Relaxed structures from a DFT study of these cases:
- butyltrihydroxysilane adsorbed on amorphous HfO2 with 6.7 OH per nm²
- the reaction Si(nBu)(OH)3 → C4H11O3Si* + H* (by O-H scission; Si(nBu)(OH)3 = butyltrihydroxysilane) on amorphous HfO2 with 6.7 OH per nm²
- the reaction OH* + Si(nBu)(OH)3 → C4H11O3Si* + H2O (Si(nBu)(OH)3 = butyltrihydroxysilane) on amorphous HfO2 with 6.7 OH per nm²
- the reaction Si(nBu)(OH)3 → Si(nBu)(OH)2* + OH* (Si(nBu)(OH)3 = butyltrihydroxysilane) on amorphous HfO2 with 6.7 OH per nm²

They can include metastable forms and reference structures, such as a clean host or a free molecule. Learned potentials proposed many of the starting structures, and made any amorphous part.

A slab (C4H26Hf28O66Si), relaxed in r2SCAN+rVV10 with the first 49 atoms held:
125
Lattice="11.0452 0 0 -0.3012 10.8186 0 0 0 35" pbc="T T F"
H 3.936 6.808 6
O 4.146 7.474 6.655
H 0.503 1.544 7.021
H 2.618 3.776 7.006
O 1.034 0.885 7.479
O 1.971 3.436 7.627
H 6.892 8.544 7.691
O 1.544 9.102 7.87
O 9.528 8.735 8.066
Hf 3.057 7.979 8.209
H 4.377 10.627 8.22
O 2.018 6.307 8.3
O 4.565 9.685 8.312
O 6.901 8.256 8.61
Hf -0.088 9.996 8.558
O 10.165 4.413 8.75
Hf 2.333 1.742 8.914
O 4.261 1.958 8.916
Hf 1.026 4.792 8.981
H 6.879 6.044 8.958
O 9.872 0.572 9.287
O 6.962 5.309 9.578
O 7.57 2.533 9.751
Hf 8.725 8.243 9.782
O 1.72 0.124 9.932
Hf 5.617 9.168 10.042
O 1.548 3.061 10.13
Hf 8.717 4.309 10.109
O 3.958 7.954 10.117
Hf 5.618 2.347 10.356
O 9.403 6.454 10.39
O 10.53 9.066 10.431
O 5.564 0.263 10.567
Hf 8.797 1.012 10.78
O 7.66 9.826 10.836
O 0.983 5.385 10.872
O 5.046 4.194 10.951
O 6.887 7.56 10.973
O 9.74 2.813 11.216
Hf 6.206 5.764 11.69
O 1.466 8.172 11.661
Hf 0.732 10.249 11.7
Hf -0.152 6.857 11.828
Hf 0.517 3.438 11.92
O 7.726 4.499 11.956
O 4.279 2.08 12.061
O 6.846 1.814 12.203
Hf 3.387 7.977 12.179
O 5.192 9.052 12.168
O 9.963 0.173 12.249
O 1.003 1.485 12.343
O 4.187 6.123 12.351
O 2.787 10.175 12.544
Hf 5.174 0.296 12.637
O 10.276 5.056 12.593
Hf 4.036 3.957 12.828
O 9.406 8.11 12.797
Hf 7.38 8.722 12.755
O 2.07 3.994 13.159
O 6.763 6.905 13.484
O 6.69 10.47 13.532
Hf 7.481 3.126 13.581
O 5.814 4.302 13.609
O 0.447 9.906 13.718
O 0.387 6.88 13.925
Hf 10.763 1.071 13.963
O -0.073 3.164 14.142
O 8.845 1.731 14.29
O 3.003 8.121 14.25
O 4.422 0.118 14.512
Hf 10.244 5.159 14.576
Hf 10.155 8.606 14.746
Hf 2.241 10.079 14.742
O 3.844 2.819 14.88
O 8.306 4.649 14.87
H 5.825 4.9 14.917
O 7.95 8.788 14.868
O 1.509 1.225 15.1
O 6.532 1.9 15.072
Hf 1.838 3.314 15.115
O 3.245 5.277 15.09
Hf 7.914 0.156 15.231
Hf 1.91 6.82 15.381
Hf 7.423 6.756 15.398
O 9.653 10.527 15.368
O 9.463 6.836 15.62
O 0.773 5.027 15.801
O 5.911 5.351 15.845
O 0.983 8.64 15.866
Hf 4.826 1.44 15.968
H 8.29 3.968 16.362
O 6.018 10.706 16.648
O 3.058 10.787 16.687
H -0.005 1.471 16.779
Hf 4.21 4.86 16.843
O 6.608 7.714 16.947
H 5.825 9.775 16.858
O 10.706 2.35 17.017
O 2.605 3.434 17.147
O 2.872 6.532 17.23
O 8.358 3.691 17.32
H 2.725 0.079 17.4
O 8.499 1.005 17.36
O 5.257 3.023 17.391
H 6.209 3.219 17.41
H 6.05 7.21 17.563
H 1.889 3.678 17.746
H 7.65 0.761 17.765
Si 9.255 2.429 17.79
H 3.02 7.035 18.034
O 4.938 5.77 18.495
H 5.644 5.335 18.98
H 0.317 3.641 19.502
H 9.961 4.69 19.53
C 9.485 2.576 19.614
H 9.924 1.653 20.01
C 10.378 3.775 19.968
H 8.508 2.686 20.1
H 1.434 4.991 21.348
H 0.046 6.076 21.387
C 10.569 3.972 21.466
C 0.445 5.141 21.787
H -0.073 3.05 21.899
H 9.591 4.128 21.933
H 0.575 5.266 22.863

A slab (C4H26Hf28O66Si), relaxed in r2SCAN+rVV10 with the first 49 atoms held:
125
Lattice="11.0452 0 0 -0.3012 10.8186 0 0 0 35" pbc="T T F"
H 3.936 6.808 6
O 4.146 7.474 6.655
H 0.503 1.544 7.021
H 2.618 3.776 7.006
O 1.034 0.885 7.479
O 1.971 3.436 7.627
H 6.892 8.544 7.691
O 1.544 9.102 7.87
O 9.528 8.735 8.066
Hf 3.057 7.979 8.209
H 4.377 10.627 8.22
O 2.018 6.307 8.3
O 4.565 9.685 8.312
O 6.901 8.256 8.61
Hf -0.088 9.996 8.558
O 10.165 4.413 8.75
Hf 2.333 1.742 8.914
O 4.261 1.958 8.916
Hf 1.026 4.792 8.981
H 6.879 6.044 8.958
O 9.872 0.572 9.287
O 6.962 5.309 9.578
O 7.57 2.533 9.751
Hf 8.725 8.243 9.782
O 1.72 0.124 9.932
Hf 5.617 9.168 10.042
O 1.548 3.061 10.13
Hf 8.717 4.309 10.109
O 3.958 7.954 10.117
Hf 5.618 2.347 10.356
O 9.403 6.454 10.39
O 10.53 9.066 10.431
O 5.564 0.263 10.567
Hf 8.797 1.012 10.78
O 7.66 9.826 10.836
O 0.983 5.385 10.872
O 5.046 4.194 10.951
O 6.887 7.56 10.973
O 9.74 2.813 11.216
Hf 6.206 5.764 11.69
O 1.466 8.172 11.661
Hf 0.732 10.249 11.7
Hf -0.152 6.857 11.828
Hf 0.517 3.438 11.92
O 7.726 4.499 11.956
O 4.279 2.08 12.061
O 6.846 1.814 12.203
Hf 3.387 7.977 12.179
O 5.192 9.052 12.168
O 9.978 0.167 12.243
O 1.003 1.493 12.344
O 4.183 6.127 12.353
O 2.789 10.177 12.549
Hf 5.169 0.297 12.642
O 10.274 5.047 12.591
Hf 4.037 3.951 12.825
O 9.41 8.103 12.8
Hf 7.38 8.728 12.759
O 2.065 4.002 13.153
O 6.765 6.915 13.483
O 6.687 10.476 13.538
Hf 7.48 3.133 13.574
O 5.815 4.324 13.594
O 0.45 9.909 13.723
O 0.391 6.862 13.931
Hf 10.776 1.069 13.966
O 8.853 1.731 14.234
O -0.07 3.164 14.188
O 2.995 8.116 14.259
O 4.429 0.122 14.518
Hf 10.229 5.158 14.57
Hf 10.155 8.607 14.746
Hf 2.248 10.095 14.749
O 3.864 2.818 14.843
O 8.298 4.655 14.886
H 5.793 4.94 14.898
O 7.956 8.8 14.865
O 1.535 1.236 15.074
O 6.54 1.923 15.058
Hf 1.865 3.313 15.107
O 3.194 5.252 15.118
Hf 7.897 0.196 15.231
Hf 1.902 6.832 15.393
Hf 7.42 6.773 15.404
O 9.658 10.527 15.384
O 9.462 6.84 15.616
O 5.871 5.395 15.823
O 0.72 5.011 15.862
O 0.973 8.643 15.872
Hf 4.839 1.455 15.983
H 8.043 3.991 16.411
O 6.054 10.777 16.636
O 3.063 10.805 16.691
H 9.771 0.742 16.92
Hf 4.21 4.863 16.864
H 5.898 9.868 16.94
O 6.644 7.713 16.974
O 2.63 3.391 17.129
H 10.896 4.032 17.147
O 8.954 1.214 17.171
O 2.878 6.551 17.235
H 2.717 0.126 17.388
O 5.242 3.04 17.382
O 7.987 3.691 17.358
H 6.203 3.212 17.457
O 10.673 3.176 17.566
H 6.077 7.22 17.589
H 1.96 3.439 17.82
Si 9.145 2.691 17.918
H 3.02 7.061 18.036
O 4.942 5.769 18.508
H 5.646 5.327 18.99
C 8.888 2.51 19.733
H 7.927 2.006 19.89
H 9.648 1.829 20.134
H 8.156 4.515 20.08
H 9.878 4.342 20.332
C 8.916 3.841 20.493
C 8.68 3.682 21.991
H 7.729 3.162 22.148
H 9.455 3.029 22.408
H 7.877 5.663 22.35
H 9.618 5.541 22.597
C 8.671 5.013 22.728
H 8.51 4.879 23.798

A slab (C4H26Hf28O66Si), relaxed in r2SCAN+rVV10 with the first 49 atoms held:
125
Lattice="11.0452 0 0 -0.3012 10.8186 0 0 0 35" pbc="T T F"
H 3.936 6.808 6
O 4.146 7.474 6.655
H 0.503 1.544 7.021
H 2.618 3.776 7.006
O 1.034 0.885 7.479
O 1.971 3.436 7.627
H 6.892 8.544 7.691
O 1.544 9.102 7.87
O 9.528 8.735 8.066
Hf 3.057 7.979 8.209
H 4.377 10.627 8.22
O 2.018 6.307 8.3
O 4.565 9.685 8.312
O 6.901 8.256 8.61
Hf -0.088 9.996 8.558
O 10.165 4.413 8.75
Hf 2.333 1.742 8.914
O 4.261 1.958 8.916
Hf 1.026 4.792 8.981
H 6.879 6.044 8.958
O 9.872 0.572 9.287
O 6.962 5.309 9.578
O 7.57 2.533 9.751
Hf 8.725 8.243 9.782
O 1.72 0.124 9.932
Hf 5.617 9.168 10.042
O 1.548 3.061 10.13
Hf 8.717 4.309 10.109
O 3.958 7.954 10.117
Hf 5.618 2.347 10.356
O 9.403 6.454 10.39
O 10.53 9.066 10.431
O 5.564 0.263 10.567
Hf 8.797 1.012 10.78
O 7.66 9.826 10.836
O 0.983 5.385 10.872
O 5.046 4.194 10.951
O 6.887 7.56 10.973
O 9.74 2.813 11.216
Hf 6.206 5.764 11.69
O 1.466 8.172 11.661
Hf 0.732 10.249 11.7
Hf -0.152 6.857 11.828
Hf 0.517 3.438 11.92
O 7.726 4.499 11.956
O 4.279 2.08 12.061
O 6.846 1.814 12.203
Hf 3.387 7.977 12.179
O 5.192 9.052 12.168
O 9.95 0.173 12.268
O 0.978 1.476 12.344
O 4.167 6.116 12.323
Hf 5.173 0.307 12.649
O 10.292 5.036 12.588
O 2.788 10.186 12.562
Hf 4.026 4.002 12.771
O 9.401 8.098 12.813
Hf 7.377 8.68 12.761
O 2.083 3.878 13.149
O 6.741 6.873 13.466
O 6.701 10.447 13.507
Hf 7.488 3.131 13.59
O 5.789 4.271 13.573
O 0.442 9.907 13.727
O 0.404 6.864 13.905
Hf 10.777 1.06 13.991
O -0.074 3.151 14.217
O 3.025 8.114 14.245
O 8.853 1.73 14.304
O 4.449 0.089 14.556
Hf 10.247 5.151 14.572
Hf 2.243 10.078 14.746
O 8.294 4.707 14.81
H 5.758 4.921 14.844
Hf 10.161 8.595 14.763
O 7.905 8.73 14.9
O 6.501 1.877 14.964
O 3.196 5.214 14.976
O 1.566 1.223 15.08
Hf 1.859 3.325 15.141
Hf 7.898 0.137 15.172
O 3.902 2.89 15.212
Hf 7.478 6.644 15.386
Hf 1.941 6.8 15.377
O 9.611 10.509 15.389
O 9.51 6.827 15.609
O 0.762 5.04 15.815
O 5.843 5.348 15.775
O 1.003 8.631 15.847
Hf 4.93 1.373 16.042
O 6.587 0.135 16.781
Hf 4.18 4.711 16.759
O 3.066 10.766 16.761
O 2.374 3.584 17.223
O 3.005 6.477 17.153
O 6.955 7.231 17.234
H 2.649 0.276 17.316
O 5.038 2.849 17.549
H 6.252 10.299 17.543
H 1.695 4.144 17.619
H 6.321 6.632 17.674
H 3.211 7.174 17.818
H 3.481 9.412 17.891
H 6.616 8.472 18.157
H 5.253 2.76 18.48
O 5.07 5.468 18.46
O 3.608 8.709 18.559
O 6.237 9.226 18.709
H 5.744 4.908 18.856
H 4.235 0.946 19.647
Si 4.898 8.827 19.591
H 4.95 6.62 19.718
H 5.992 0.903 19.786
H 4.299 3.48 20.266
O 5.014 7.392 20.325
C 5.06 0.765 20.352
H 6.071 3.369 20.427
C 4.69 10.147 20.87
C 5.116 3.233 20.951
H 3.744 9.981 21.395
C 4.997 1.806 21.466
H 5.479 9.992 21.616
H 5.091 3.971 21.753
H 4.058 1.687 22.016
H 5.799 1.602 22.182

A slab (C4H26Hf28O66Si), relaxed in r2SCAN+rVV10 with the first 49 atoms held:
125
Lattice="11.0452 0 0 -0.3012 10.8186 0 0 0 35" pbc="T T F"
H 3.936 6.808 6
O 4.146 7.474 6.655
H 0.503 1.544 7.021
H 2.618 3.776 7.006
O 1.034 0.885 7.479
O 1.971 3.436 7.627
H 6.892 8.544 7.691
O 1.544 9.102 7.87
O 9.528 8.735 8.066
Hf 3.057 7.979 8.209
H 4.377 10.627 8.22
O 2.018 6.307 8.3
O 4.565 9.685 8.312
O 6.901 8.256 8.61
Hf -0.088 9.996 8.558
O 10.165 4.413 8.75
Hf 2.333 1.742 8.914
O 4.261 1.958 8.916
Hf 1.026 4.792 8.981
H 6.879 6.044 8.958
O 9.872 0.572 9.287
O 6.962 5.309 9.578
O 7.57 2.533 9.751
Hf 8.725 8.243 9.782
O 1.72 0.124 9.932
Hf 5.617 9.168 10.042
O 1.548 3.061 10.13
Hf 8.717 4.309 10.109
O 3.958 7.954 10.117
Hf 5.618 2.347 10.356
O 9.403 6.454 10.39
O 10.53 9.066 10.431
O 5.564 0.263 10.567
Hf 8.797 1.012 10.78
O 7.66 9.826 10.836
O 0.983 5.385 10.872
O 5.046 4.194 10.951
O 6.887 7.56 10.973
O 9.74 2.813 11.216
Hf 6.206 5.764 11.69
O 1.466 8.172 11.661
Hf 0.732 10.249 11.7
Hf -0.152 6.857 11.828
Hf 0.517 3.438 11.92
O 7.726 4.499 11.956
O 4.279 2.08 12.061
O 6.846 1.814 12.203
Hf 3.387 7.977 12.179
O 5.192 9.052 12.168
O 9.963 0.172 12.256
O 0.999 1.487 12.343
O 4.185 6.126 12.351
Hf 5.164 0.302 12.645
O 10.275 5.05 12.596
O 2.784 10.19 12.56
Hf 7.393 8.7 12.744
Hf 4.035 3.956 12.831
O 9.414 8.11 12.799
O 2.067 3.998 13.159
O 6.776 6.894 13.481
O 6.71 10.463 13.482
Hf 7.479 3.141 13.565
O 5.814 4.32 13.607
O 0.439 9.912 13.729
O 0.393 6.878 13.923
Hf 10.771 1.073 13.973
O -0.065 3.158 14.167
O 3.005 8.111 14.244
O 8.847 1.746 14.264
O 4.474 0.038 14.546
Hf 10.247 5.155 14.58
O 3.845 2.784 14.835
Hf 10.157 8.622 14.758
Hf 2.249 10.08 14.757
O 8.315 4.641 14.906
H 5.809 4.932 14.918
O 7.949 8.794 14.855
O 6.485 1.864 14.952
Hf 7.888 0.172 15.149
O 1.528 1.215 15.087
Hf 1.849 3.311 15.121
O 3.247 5.245 15.11
Hf 7.444 6.749 15.403
Hf 1.921 6.81 15.374
O 9.622 10.558 15.413
O 9.478 6.844 15.604
O 0.778 5.026 15.801
O 5.898 5.384 15.843
O 0.991 8.638 15.864
Hf 4.832 1.454 15.954
H 8.237 3.622 16.339
O 3.084 10.805 16.696
O 6.538 0.052 16.753
H 10.924 1.424 16.887
Hf 4.229 4.862 16.874
O 6.717 7.681 17.006
O 8.12 3.002 17.098
O 2.649 3.399 17.134
H 6.079 9.961 17.059
O 10.778 2.326 17.207
O 2.891 6.547 17.224
O 5.277 3.025 17.347
H 2.756 0.13 17.409
H 6.25 3.115 17.392
H 6.138 7.199 17.618
H 1.947 3.491 17.788
H 10.537 5.272 17.884
H 3.01 7.058 18.028
Si 9.371 2.544 18.059
H 8.817 5.461 18.154
H -0.207 7.801 18.198
H 8.058 0.759 18.394
O 4.944 5.759 18.529
H 9.101 7.951 18.467
O 8.915 1.102 18.674
C 9.768 5.255 18.665
C 10.057 7.753 18.962
H 5.6 5.307 19.065
C 9.701 3.864 19.313
C 10.038 6.391 19.646
H 10.237 8.559 19.676
H 10.629 3.65 19.856
H 8.903 3.84 20.064
H -0.05 6.208 20.149
H 9.274 6.376 20.431

A slab (C4H26Hf28O66Si), relaxed in r2SCAN+rVV10 with the first 49 atoms held:
125
Lattice="11.0452 0 0 -0.3012 10.8186 0 0 0 35" pbc="T T F"
H 3.936 6.808 6
O 4.146 7.474 6.655
H 0.503 1.544 7.021
H 2.618 3.776 7.006
O 1.034 0.885 7.479
O 1.971 3.436 7.627
H 6.892 8.544 7.691
O 1.544 9.102 7.87
O 9.528 8.735 8.066
Hf 3.057 7.979 8.209
H 4.377 10.627 8.22
O 2.018 6.307 8.3
O 4.565 9.685 8.312
O 6.901 8.256 8.61
Hf -0.088 9.996 8.558
O 10.165 4.413 8.75
Hf 2.333 1.742 8.914
O 4.261 1.958 8.916
Hf 1.026 4.792 8.981
H 6.879 6.044 8.958
O 9.872 0.572 9.287
O 6.962 5.309 9.578
O 7.57 2.533 9.751
Hf 8.725 8.243 9.782
O 1.72 0.124 9.932
Hf 5.617 9.168 10.042
O 1.548 3.061 10.13
Hf 8.717 4.309 10.109
O 3.958 7.954 10.117
Hf 5.618 2.347 10.356
O 9.403 6.454 10.39
O 10.53 9.066 10.431
O 5.564 0.263 10.567
Hf 8.797 1.012 10.78
O 7.66 9.826 10.836
O 0.983 5.385 10.872
O 5.046 4.194 10.951
O 6.887 7.56 10.973
O 9.74 2.813 11.216
Hf 6.206 5.764 11.69
O 1.466 8.172 11.661
Hf 0.732 10.249 11.7
Hf -0.152 6.857 11.828
Hf 0.517 3.438 11.92
O 7.726 4.499 11.956
O 4.279 2.08 12.061
O 6.846 1.814 12.203
Hf 3.387 7.977 12.179
O 5.192 9.052 12.168
O 9.988 0.169 12.219
O 1.022 1.483 12.349
O 4.172 6.111 12.332
O 2.798 10.157 12.54
Hf 5.181 0.294 12.631
O 10.286 5.039 12.574
Hf 4.024 3.992 12.776
O 9.406 8.092 12.836
Hf 7.395 8.699 12.772
O 2.079 3.906 13.167
O 6.737 6.883 13.466
O 6.687 10.456 13.534
Hf 7.464 3.127 13.61
O 5.77 4.263 13.618
O 0.456 9.895 13.73
Hf 10.764 1.077 13.937
O 0.414 6.849 13.919
O 8.834 1.726 14.239
O -0.08 3.152 14.183
O 3.038 8.109 14.253
O 4.386 0.187 14.498
Hf 10.236 5.131 14.554
Hf 2.253 10.039 14.726
O 8.282 4.683 14.794
H 5.77 4.916 14.909
Hf 10.163 8.592 14.851
O 7.913 8.741 14.896
O 3.215 5.235 15.024
O 6.555 1.884 15.148
Hf 7.91 0.161 15.217
O 1.467 1.227 15.174
O 3.878 2.88 15.196
Hf 1.842 3.315 15.151
O 9.637 10.547 15.265
Hf 7.464 6.644 15.36
Hf 1.926 6.788 15.368
O 9.479 6.774 15.574
O 0.749 5.018 15.814
O 5.868 5.35 15.84
O 1.031 8.616 15.857
Hf 4.863 1.345 16.052
O 6.023 10.64 16.651
O 3.065 10.686 16.688
H 0.656 0.58 16.775
Hf 4.179 4.7 16.792
H 5.826 9.724 16.887
O 2.371 3.568 17.235
O 2.948 6.449 17.19
O 7.047 7.475 17.17
O 9.572 8.876 17.246
O 8.739 0.532 17.381
H 8.75 8.363 17.417
H 2.414 10.724 17.398
O 4.996 2.798 17.611
H 1.683 4.121 17.622
O 0.388 0.265 17.664
H 6.442 6.996 17.754
H 7.948 0.517 17.936
Si 9.708 10.377 17.935
H 3.115 6.907 18.017
H 4.811 2.716 18.549
O 4.919 5.498 18.511
H 5.64 5.035 18.945
H 7.857 8.716 19.536
C 9.441 10.19 19.757
H 7.271 10.34 19.802
H 10.215 9.515 20.14
C 8.055 9.631 20.107
H 9.902 0.333 20.258
H 6.278 7.881 21.347
C 7.871 9.332 21.591
H 5.711 9.522 21.637
H 8.631 8.607 21.9
C 6.482 8.796 21.907
H 8.065 10.242 22.168
H 6.369 8.572 22.969

A slab (C4H26Hf28O66Si), relaxed in r2SCAN+rVV10 with the first 49 atoms held:
125
Lattice="11.0452 0 0 -0.3012 10.8186 0 0 0 35" pbc="T T F"
H 3.936 6.808 6
O 4.146 7.474 6.655
H 0.503 1.544 7.021
H 2.618 3.776 7.006
O 1.034 0.885 7.479
O 1.971 3.436 7.627
H 6.892 8.544 7.691
O 1.544 9.102 7.87
O 9.528 8.735 8.066
Hf 3.057 7.979 8.209
H 4.377 10.627 8.22
O 2.018 6.307 8.3
O 4.565 9.685 8.312
O 6.901 8.256 8.61
Hf -0.088 9.996 8.558
O 10.165 4.413 8.75
Hf 2.333 1.742 8.914
O 4.261 1.958 8.916
Hf 1.026 4.792 8.981
H 6.879 6.044 8.958
O 9.872 0.572 9.287
O 6.962 5.309 9.578
O 7.57 2.533 9.751
Hf 8.725 8.243 9.782
O 1.72 0.124 9.932
Hf 5.617 9.168 10.042
O 1.548 3.061 10.13
Hf 8.717 4.309 10.109
O 3.958 7.954 10.117
Hf 5.618 2.347 10.356
O 9.403 6.454 10.39
O 10.53 9.066 10.431
O 5.564 0.263 10.567
Hf 8.797 1.012 10.78
O 7.66 9.826 10.836
O 0.983 5.385 10.872
O 5.046 4.194 10.951
O 6.887 7.56 10.973
O 9.74 2.813 11.216
Hf 6.206 5.764 11.69
O 1.466 8.172 11.661
Hf 0.732 10.249 11.7
Hf -0.152 6.857 11.828
Hf 0.517 3.438 11.92
O 7.726 4.499 11.956
O 4.279 2.08 12.061
O 6.846 1.814 12.203
Hf 3.387 7.977 12.179
O 5.192 9.052 12.168
O 9.962 0.172 12.249
O 1.003 1.485 12.343
O 4.187 6.123 12.352
O 2.788 10.174 12.541
Hf 5.17 0.295 12.636
O 10.276 5.055 12.592
Hf 4.036 3.958 12.828
O 9.405 8.11 12.796
Hf 7.379 8.722 12.755
O 2.07 3.992 13.16
O 6.764 6.904 13.483
O 6.687 10.471 13.532
Hf 7.48 3.126 13.582
O 5.814 4.3 13.61
O 0.448 9.906 13.718
O 0.388 6.879 13.924
Hf 10.763 1.07 13.962
O -0.074 3.163 14.142
O 8.844 1.729 14.288
O 3.003 8.123 14.25
O 4.42 0.119 14.512
Hf 10.243 5.157 14.575
Hf 10.155 8.606 14.744
Hf 2.239 10.078 14.744
O 3.844 2.822 14.889
O 8.306 4.647 14.872
H 5.826 4.896 14.922
O 7.95 8.789 14.865
O 1.507 1.225 15.101
O 6.532 1.901 15.074
Hf 1.837 3.312 15.117
O 3.246 5.279 15.09
Hf 7.913 0.155 15.23
Hf 1.91 6.819 15.38
Hf 7.423 6.754 15.397
O 9.653 10.525 15.366
O 9.461 6.837 15.614
O 0.771 5.027 15.8
O 5.912 5.347 15.848
O 0.983 8.64 15.865
Hf 4.827 1.438 15.97
H 8.304 3.963 16.381
O 6.016 10.703 16.646
O 3.058 10.783 16.688
H 0.012 1.463 16.772
Hf 4.207 4.86 16.844
O 6.603 7.715 16.942
H 5.826 9.772 16.855
O 10.714 2.338 17.007
O 2.598 3.44 17.151
O 2.871 6.532 17.23
O 8.38 3.687 17.337
H 2.728 0.071 17.404
O 8.5 1 17.356
O 5.251 3.02 17.396
H 6.203 3.215 17.42
H 6.047 7.211 17.56
H 1.882 3.695 17.744
H 7.654 0.757 17.768
Si 9.271 2.414 17.792
H 3.017 7.035 18.035
O 4.935 5.77 18.497
H 5.64 5.336 18.985
H 10.216 4.587 19.49
C 9.512 2.539 19.618
H 0.449 3.389 19.557
H 9.858 1.58 20.019
C 10.513 3.648 19.972
H 8.547 2.744 20.096
H 0.357 5.913 21.331
H 1.627 4.694 21.409
C 10.663 3.881 21.471
C 0.639 4.963 21.79
H 9.687 4.153 21.888
H 10.95 2.94 21.953
H 0.731 5.126 22.865

A slab (C4H24Hf28O65Si), relaxed in r2SCAN+rVV10 with the first 49 atoms held:
122
Lattice="11.0452 0 0 -0.3012 10.8186 0 0 0 35" pbc="T T F"
H 3.936 6.808 6
O 4.147 7.473 6.655
H 0.503 1.544 7.021
H 2.618 3.776 7.005
O 1.034 0.885 7.479
O 1.971 3.436 7.627
H 6.892 8.544 7.691
O 1.544 9.102 7.869
O 9.528 8.735 8.066
Hf 3.057 7.979 8.209
H 4.377 10.627 8.22
O 2.018 6.307 8.3
O 4.565 9.685 8.311
O 6.901 8.257 8.61
Hf -0.088 9.996 8.559
O 10.165 4.413 8.75
Hf 2.333 1.742 8.914
O 4.261 1.958 8.916
Hf 1.026 4.792 8.981
H 6.879 6.044 8.958
O 9.872 0.572 9.287
O 6.962 5.309 9.578
O 7.571 2.533 9.751
Hf 8.725 8.243 9.782
O 1.72 0.124 9.932
Hf 5.617 9.168 10.042
O 1.548 3.061 10.13
Hf 8.717 4.309 10.109
O 3.958 7.954 10.117
Hf 5.618 2.347 10.356
O 9.403 6.454 10.389
O 10.53 9.066 10.431
O 5.564 0.263 10.567
Hf 8.797 1.012 10.78
O 7.66 9.826 10.836
O 0.983 5.385 10.872
O 5.046 4.194 10.951
O 6.887 7.56 10.973
O 9.74 2.813 11.216
Hf 6.206 5.764 11.69
O 1.466 8.172 11.661
Hf 0.733 10.249 11.7
Hf -0.152 6.857 11.828
Hf 0.517 3.438 11.92
O 7.726 4.499 11.956
O 4.279 2.079 12.061
O 6.846 1.814 12.203
Hf 3.387 7.977 12.179
O 5.192 9.052 12.168
O 9.983 0.175 12.239
O 1.012 1.487 12.343
O 4.174 6.121 12.34
Hf 5.169 0.294 12.631
O 10.278 5.034 12.569
O 2.786 10.188 12.563
Hf 4.035 3.97 12.802
O 9.414 8.103 12.841
Hf 7.412 8.685 12.755
O 2.075 3.982 13.158
O 6.761 6.878 13.45
O 6.722 10.462 13.48
Hf 7.475 3.146 13.581
O 5.793 4.31 13.609
O 0.438 9.895 13.748
O 0.432 6.841 13.909
Hf 10.781 1.067 13.969
O 8.852 1.751 14.242
O -0.054 3.144 14.187
O 3.017 8.121 14.253
O 4.477 0.074 14.536
Hf 10.26 5.121 14.546
Hf 2.254 10.086 14.749
O 8.294 4.685 14.808
H 5.71 5.013 14.896
Hf 10.148 8.631 14.875
O 7.891 8.741 14.897
O 6.545 1.891 15.041
O 3.875 2.815 14.957
Hf 7.89 0.167 15.142
O 1.548 1.229 15.089
Hf 1.88 3.318 15.12
O 3.242 5.256 15.093
Hf 7.489 6.628 15.344
O 9.595 10.571 15.347
Hf 1.923 6.798 15.355
O 9.503 6.77 15.52
O 0.765 5.01 15.811
O 5.829 5.459 15.816
O 1.015 8.639 15.896
Hf 4.868 1.427 15.984
O 6.501 0.019 16.731
O 3.101 10.783 16.705
Hf 4.196 4.85 16.898
H 8.226 2.416 17.049
H 5.986 9.97 17.093
O 2.477 3.532 17.196
O 2.817 6.493 17.258
O 7.367 7.301 17.281
O 9.612 8.689 17.295
H 2.757 0.152 17.393
H 8.232 4.795 17.433
O 5.084 2.944 17.462
H 10.406 3.594 17.485
H 1.755 4.002 17.631
H 10.465 8.944 17.665
H 9.418 1.339 17.815
H 10.513 5.986 17.893
C 8.806 2.236 17.961
H 2.971 7.042 18.03
H 5.814 3.066 18.076
Si 8.686 7.577 18.168
C 9.657 3.462 18.275
C 8.818 4.734 18.358
H 5.814 6.278 18.378
O 5.094 5.639 18.458
C 9.64 6.019 18.556
H 8.097 2.022 18.767
H 10.213 3.314 19.207
H 8.076 4.641 19.161
H 10.024 6.066 19.58
O 8.339 8.275 19.612
H 7.818 9.08 19.598
